Relaxed structures: I4/mmm Sr3Ti2O7(001) on P42/mnm SnO2(100)

5 cells of Sr3Ti2O7(001) on 5 of SnO2(100), with [1-10] along [01-1]; the film is strained by +4.3% and −3.8% in the plane and +0.1% along its normal. The learned potential PET-MAD placed the film on the substrate, for up to three pairs of terminations. DFT then relaxed up to 6 Å on each side of the interface, with the rest of the substrate held and the rest of the film rigid, and the same atoms of each slab alone.

The interface (150 O, 40 Sn, 30 Sr and 20 Ti atoms), relaxed in r2SCAN+rVV10:
240
Lattice="3.2048 4.7519 0 -9.6145 9.5039 0 0 0 53.76" pbc="T T F"
O -0.001 1.725 7.309
O -6.41 6.477 7.309
O -3.206 6.477 7.309
O -0.001 6.477 7.309
O -6.41 11.229 7.309
Sn -1.603 2.321 8.344
Sn -4.808 7.073 8.344
Sn -1.604 7.073 8.344
Sn -8.013 11.825 8.344
Sn -4.808 11.825 8.344
O -3.205 3.425 9.203
O 0 3.425 9.203
O -6.41 8.177 9.203
O -3.205 8.177 9.203
O -6.41 12.929 9.203
O -4.809 5.725 9.861
O -1.604 5.725 9.861
O 1.601 5.725 9.861
O -8.013 10.477 9.861
O -4.809 10.477 9.861
Sn -0.001 0.005 10.745
Sn -3.206 4.757 10.745
Sn -0.001 4.757 10.745
Sn -6.411 9.509 10.745
Sn -3.206 9.509 10.745
O -1.604 3.822 11.653
O 1.601 3.822 11.653
O -8.013 8.574 11.653
O -4.809 8.574 11.653
O -1.604 8.574 11.653
O 0 1.451 12.205
O -3.205 6.203 12.205
O 0 6.203 12.205
O -6.41 10.955 12.205
O -3.205 10.955 12.205
Sn -1.602 2.376 13.117
Sn 1.602 2.376 13.117
Sn -4.807 7.128 13.117
Sn -1.602 7.128 13.117
Sn -4.807 11.88 13.117
O -3.205 3.3 14.041
O 0 3.3 14.041
O -6.41 8.052 14.041
O -3.205 8.052 14.041
O -6.41 12.803 14.041
O -4.807 5.676 14.57
O -1.602 5.676 14.57
O 1.602 5.676 14.57
O -8.012 10.427 14.57
O -4.807 10.427 14.57
Sn 0 0 15.493
Sn -3.205 4.752 15.493
Sn 0 4.752 15.493
Sn -6.41 9.504 15.493
Sn -3.205 9.504 15.493
O -1.602 3.828 16.417
O 1.602 3.828 16.417
O -8.012 8.58 16.417
O -4.807 8.58 16.417
O -1.602 8.58 16.417
O 0 1.452 16.946
O -3.205 6.204 16.946
O 0 6.204 16.946
O -6.41 10.956 16.946
O -3.205 10.956 16.946
Sn -1.602 2.376 17.869
Sn 1.602 2.376 17.869
Sn -4.807 7.128 17.869
Sn -1.602 7.128 17.869
Sn -4.807 11.88 17.869
O -3.205 3.3 18.793
O 0 3.3 18.793
O -6.41 8.052 18.793
O -3.205 8.052 18.793
O -6.41 12.803 18.793
O -4.807 5.676 19.322
O -1.602 5.676 19.322
O 1.602 5.676 19.322
O -8.012 10.427 19.322
O -4.807 10.427 19.322
Sn 0 0 20.245
Sn -3.205 4.752 20.245
Sn 0 4.752 20.245
Sn -6.41 9.504 20.245
Sn -3.205 9.504 20.245
O -1.606 3.831 21.147
O 1.605 3.829 21.162
O -8.007 8.579 21.194
O -4.805 8.58 21.204
O -1.606 8.585 21.178
O -0.005 1.442 21.695
O -0.022 6.19 21.726
O -6.392 10.943 21.713
O -3.211 6.185 21.764
O -3.186 10.934 21.758
Sn -1.608 2.393 22.572
Sn -1.611 7.159 22.639
Sn -8.005 11.867 22.582
Sn -4.798 11.857 22.648
Sn -4.806 7.127 22.684
O 0.01 3.345 23.458
O -3.187 3.366 23.506
O -6.418 12.819 23.533
O -6.421 8.065 23.611
O -3.208 8.097 23.607
O 1.601 5.813 24.104
O -8.024 10.53 24.118
O -1.593 5.827 24.202
O -4.811 10.525 24.227
O -4.794 5.815 24.315
Sn 0.015 4.718 24.916
Sn 3.159 4.735 24.95
Sn -3.142 4.671 25.054
Sn -6.45 9.471 25.059
Sn -3.182 9.414 25.159
O -1.495 3.981 26.009
O 1.562 4.144 26.05
O -1.499 8.678 26.069
O -8.123 8.997 26.137
O -4.861 8.936 26.227
Sr -0.066 3.906 28.443
O -2.477 5.447 28.377
O 1.524 6.362 28.38
O -7.459 11.867 28.44
Sr -4.546 6.963 28.545
Sr -0.734 7.874 28.491
O -6.838 8.1 28.503
O -2.996 9.274 28.453
Sr -8.981 9.621 28.564
Sr -5.148 10.639 28.602
Ti 1.529 6.348 30.236
O -2.057 3.49 30.322
O 1.795 4.413 30.306
Ti -2.298 5.42 30.262
O -0.437 5.837 30.277
Ti -7.447 12.038 30.303
O 0.194 2.049 30.356
O -4.276 4.931 30.396
O -2.657 7.307 30.363
Ti -6.787 8.246 30.366
O -4.919 8.696 30.39
Ti -2.914 9.235 30.351
O -7.191 10.099 30.433
O -5.58 12.486 30.399
O -3.343 11.071 30.496
Sr -0.094 3.966 32.283
O -2.328 5.385 32.316
O 1.474 6.313 32.316
Sr -4.544 6.825 32.321
Sr -0.708 7.76 32.299
O -2.987 9.144 32.349
Sr -9.085 9.669 32.31
Sr -5.225 10.618 32.331
O -7.497 12.033 32.338
O -6.838 8.224 32.363
O 0.218 2.047 34.264
O -2.026 3.474 34.266
O 1.819 4.424 34.266
O -4.269 4.898 34.264
Ti -2.346 5.374 34.293
O -0.423 5.849 34.264
Ti 1.5 6.325 34.293
O -2.667 7.275 34.266
Ti -6.832 8.226 34.293
O -4.91 8.7 34.264
Ti -2.987 9.176 34.293
O -7.154 10.126 34.266
O -3.308 11.077 34.266
Ti -7.473 12.027 34.293
O -5.551 12.502 34.264
Sr -0.103 3.949 36.065
Sr -4.589 6.8 36.065
Sr -0.744 7.75 36.065
Sr -9.076 9.651 36.065
Sr -5.23 10.601 36.065
O -2.346 5.375 36.251
O 1.5 6.325 36.251
O -6.832 8.226 36.251
O -2.987 9.176 36.251
O -7.473 12.027 36.251
O -0.102 3.948 38.548
O -4.589 6.799 38.548
O -0.743 7.749 38.548
O -9.076 9.65 38.548
O -5.23 10.6 38.548
Sr -2.346 5.373 38.733
Sr 1.5 6.324 38.733
Sr -6.832 8.225 38.733
Sr -2.987 9.175 38.733
Sr -7.473 12.026 38.733
O 0.216 2.047 40.532
O -2.025 3.473 40.534
Ti -0.102 3.948 40.505
O 1.821 4.423 40.534
O -4.27 4.898 40.532
O -0.425 5.849 40.532
Ti -4.589 6.8 40.505
O -2.666 7.274 40.534
Ti -0.743 7.75 40.505
O -4.911 8.7 40.532
Ti -9.075 9.651 40.505
O -7.152 10.125 40.534
Ti -5.23 10.601 40.505
O -3.307 11.076 40.534
O -5.552 12.502 40.532
O -0.104 3.949 42.473
Sr -2.341 5.374 42.459
Sr 1.505 6.324 42.459
O -4.59 6.8 42.473
O -0.745 7.751 42.473
Sr -6.828 8.225 42.459
Sr -2.982 9.175 42.459
O -9.077 9.651 42.473
O -5.231 10.602 42.473
Sr -7.468 12.027 42.459
O 0.214 2.048 44.436
O -2.029 3.472 44.44
O 1.817 4.422 44.44
O -4.272 4.899 44.436
O -0.427 5.85 44.436
O -2.67 7.273 44.44
O -4.913 8.701 44.436
O -7.157 10.124 44.44
O -3.311 11.075 44.44
O -5.554 12.502 44.436
Ti -0.085 3.958 44.475
Ti -4.571 6.81 44.475
Ti -0.726 7.76 44.475
Ti -9.058 9.661 44.475
Ti -5.212 10.611 44.475
Sr -2.333 5.381 46.184
Sr 1.513 6.332 46.184
Sr -6.82 8.232 46.184
Sr -2.974 9.183 46.184
Sr -7.461 12.034 46.184
O -0.107 3.946 46.383
O -4.594 6.797 46.383
O -0.748 7.747 46.383
O -9.08 9.648 46.383
O -5.235 10.598 46.383

The strained slab of I4/mmm Sr3Ti2O7(001) alone (70 O, 30 Sr and 20 Ti atoms), relaxed in r2SCAN+rVV10:
120
Lattice="3.2048 4.7519 0 -9.6145 9.5039 0 0 0 32" pbc="T T F"
O -2.328 5.379 7.012
O 1.505 6.318 7.012
O -6.84 8.198 7.011
O -2.951 9.209 7.013
O -7.433 12.065 7.012
Sr -0.13 3.919 7.212
Sr -4.634 6.743 7.211
Sr -0.776 7.711 7.211
Sr -9.124 9.591 7.21
Sr -5.248 10.585 7.211
O 0.234 2.034 8.945
Ti -2.381 5.341 8.924
Ti 1.465 6.292 8.924
Ti -6.868 8.193 8.923
O -4.897 8.701 8.943
Ti -3.024 9.141 8.924
O -7.133 10.12 8.947
Ti -7.51 11.992 8.923
O -1.997 3.468 8.963
O 1.83 4.415 8.977
O -4.252 4.883 8.966
O -0.412 5.852 8.963
O -2.659 7.267 8.957
O -3.284 11.071 8.982
O -5.537 12.497 8.977
Sr -0.12 3.923 10.939
O -2.337 5.374 10.923
O 1.512 6.328 10.923
Sr -4.607 6.774 10.939
Sr -0.76 7.726 10.939
O -6.817 8.236 10.924
O -2.982 9.168 10.923
Sr -9.092 9.626 10.94
Sr -5.25 10.573 10.939
O -7.471 12.017 10.922
O 0.218 2.039 12.866
O -2.027 3.466 12.868
O 1.819 4.416 12.868
O -4.269 4.89 12.866
Ti -2.346 5.366 12.895
O -0.423 5.841 12.866
Ti 1.5 6.317 12.895
O -2.668 7.267 12.868
Ti -6.833 8.217 12.895
O -4.91 8.692 12.866
Ti -2.987 9.168 12.895
O -7.154 10.118 12.868
O -3.309 11.069 12.868
Ti -7.474 12.019 12.895
O -5.551 12.494 12.866
Sr -0.103 3.941 14.667
Sr -4.59 6.792 14.667
Sr -0.744 7.742 14.667
Sr -9.076 9.643 14.667
Sr -5.231 10.593 14.667
O -2.346 5.367 14.853
O 1.5 6.317 14.853
O -6.833 8.218 14.853
O -2.987 9.168 14.853
O -7.474 12.02 14.853
O -0.103 3.94 17.15
O -4.59 6.791 17.15
O -0.744 7.741 17.15
O -9.076 9.642 17.15
O -5.23 10.592 17.15
Sr -2.346 5.365 17.335
Sr 1.5 6.316 17.335
Sr -6.833 8.217 17.335
Sr -2.987 9.167 17.335
Sr -7.474 12.018 17.335
O 0.216 2.039 19.134
O -2.025 3.465 19.136
Ti -0.102 3.94 19.107
O 1.821 4.415 19.136
O -4.271 4.89 19.134
O -0.425 5.841 19.134
Ti -4.589 6.792 19.107
O -2.666 7.266 19.136
Ti -0.743 7.742 19.107
O -4.912 8.692 19.134
Ti -9.076 9.643 19.107
O -7.153 10.117 19.136
Ti -5.23 10.593 19.107
O -3.307 11.068 19.136
O -5.553 12.493 19.134
O -0.104 3.941 21.075
Sr -2.341 5.366 21.061
Sr 1.505 6.316 21.061
O -4.591 6.792 21.075
O -0.745 7.743 21.075
Sr -6.828 8.217 21.061
Sr -2.982 9.167 21.061
O -9.078 9.643 21.075
O -5.232 10.594 21.075
Sr -7.469 12.018 21.061
O 0.214 2.04 23.038
O -2.029 3.464 23.042
O 1.816 4.414 23.042
O -4.273 4.891 23.038
O -0.427 5.842 23.038
O -2.67 7.265 23.042
O -4.913 8.693 23.038
O -7.157 10.116 23.042
O -3.311 11.067 23.042
O -5.554 12.494 23.038
Ti -0.085 3.95 23.077
Ti -4.572 6.802 23.077
Ti -0.726 7.752 23.077
Ti -9.058 9.653 23.077
Ti -5.213 10.603 23.077
Sr -2.333 5.373 24.786
Sr 1.512 6.324 24.786
Sr -6.82 8.225 24.786
Sr -2.974 9.175 24.786
Sr -7.461 12.026 24.786
O -0.107 3.938 24.985
O -4.594 6.789 24.985
O -0.748 7.739 24.985
O -9.081 9.64 24.985
O -5.235 10.59 24.985
